Relaxed surfaces of Hf3Se4 (P63/m)

Miller indices refer to the conventional cell with roughly a = 10.2 Å, c = 3.7 Å. A slab's termination, or an adsorbate's site, needn't be the most stable one. Unless it was free, the lattice is the bulk crystal's, which may come from another functional.

A (11-20) slab with H added as an adsorbate (1 H, 24 Hf and 32 Se atoms), relaxed in r2SCAN with the first 30 atoms held:
57
Lattice="7.4077 0 0 0 17.848 0 0 0 25.3046" pbc="T T F"
Se 0.926 6.066 6.127
Se 4.63 6.066 6.127
Se 0.926 9.638 6.929
Se 4.63 9.638 6.929
Hf 2.778 7.739 7.203
Hf 6.482 7.739 7.203
Se 0.926 14.307 7.56
Se 4.63 14.307 7.56
Hf 2.778 4.633 7.655
Hf 6.482 4.633 7.655
Se 0.926 2.773 8.249
Se 4.63 2.773 8.249
Hf 0.926 11.868 8.355
Hf 4.63 11.868 8.355
Se 2.778 6.591 9.481
Se 6.482 6.591 9.481
Hf 2.778 14.502 9.501
Hf 6.482 14.502 9.501
Se 2.778 17.283 9.585
Se 6.482 17.283 9.585
Hf 0.926 4.703 10.155
Hf 4.63 4.703 10.155
Se 2.778 11.869 10.179
Se 6.482 11.869 10.179
Hf 0.926 1.119 10.569
Hf 4.63 1.119 10.569
Se 2.778 3.013 11.326
Se 6.482 3.013 11.326
Se 0.926 14.835 11.479
Se 4.63 14.835 11.479
Hf 2.793 16.714 12.229
Hf 6.466 16.714 12.229
Se 0.926 5.95 12.576
Hf 2.774 13.16 12.651
Hf 6.485 13.16 12.651
Se 4.63 5.967 12.798
Se 0.926 0.518 13.203
Se 4.63 0.541 13.217
Hf 0.926 3.287 13.288
Hf 4.63 3.302 13.333
Se 0.926 11.278 13.326
Se 4.63 11.289 13.315
Hf 2.591 5.828 14.515
Hf 6.668 5.828 14.515
Se 2.778 15.087 14.561
Se 6.481 15.087 14.561
Hf 0.926 13.232 15.156
Hf 4.63 13.237 15.158
Se 2.772 3.387 15.26
Se 6.488 3.387 15.26
H 0.926 6.028 15.492
Hf 0.926 10.122 15.596
Hf 4.63 10.148 15.587
Se 2.8 8.26 15.689
Se 6.459 8.26 15.689
Se 2.772 11.81 16.686
Se 6.487 11.81 16.686

A (11-20) slab (24 Hf and 32 Se atoms), relaxed in r2SCAN with the first 30 atoms held:
56
Lattice="7.4077 0 0 0 17.848 0 0 0 25.3046" pbc="T T F"
Se 0.926 6.066 6.127
Se 4.63 6.066 6.127
Se 0.926 9.638 6.929
Se 4.63 9.638 6.929
Hf 2.778 7.739 7.203
Hf 6.482 7.739 7.203
Se 0.926 14.307 7.56
Se 4.63 14.307 7.56
Hf 2.778 4.633 7.655
Hf 6.482 4.633 7.655
Se 0.926 2.773 8.249
Se 4.63 2.773 8.249
Hf 0.926 11.868 8.355
Hf 4.63 11.868 8.355
Se 2.778 6.591 9.481
Se 6.482 6.591 9.481
Hf 2.778 14.502 9.501
Hf 6.482 14.502 9.501
Se 2.778 17.283 9.585
Se 6.482 17.283 9.585
Hf 0.926 4.703 10.155
Hf 4.63 4.703 10.155
Se 2.778 11.869 10.179
Se 6.482 11.869 10.179
Hf 0.926 1.119 10.569
Hf 4.63 1.119 10.569
Se 2.778 3.013 11.326
Se 6.482 3.013 11.326
Se 0.926 14.835 11.479
Se 4.63 14.835 11.479
Hf 2.788 16.727 12.234
Hf 6.472 16.727 12.234
Se 0.926 5.96 12.514
Hf 2.779 13.145 12.651
Hf 6.481 13.145 12.651
Se 4.63 5.968 12.776
Se 0.926 0.551 13.217
Se 4.63 0.56 13.228
Hf 0.926 3.318 13.272
Hf 4.63 3.311 13.294
Se 0.926 11.26 13.334
Se 4.63 11.258 13.341
Hf 2.534 6.017 14.501
Hf 6.726 6.017 14.501
Se 2.779 15.081 14.554
Se 6.481 15.081 14.554
Se 2.78 3.564 15.229
Se 6.48 3.564 15.229
Hf 0.926 13.226 15.153
Hf 4.63 13.226 15.154
Hf 0.926 10.12 15.618
Hf 4.63 10.127 15.629
Se 2.782 8.233 15.932
Se 6.478 8.233 15.932
Se 2.775 11.805 16.689
Se 6.484 11.805 16.689
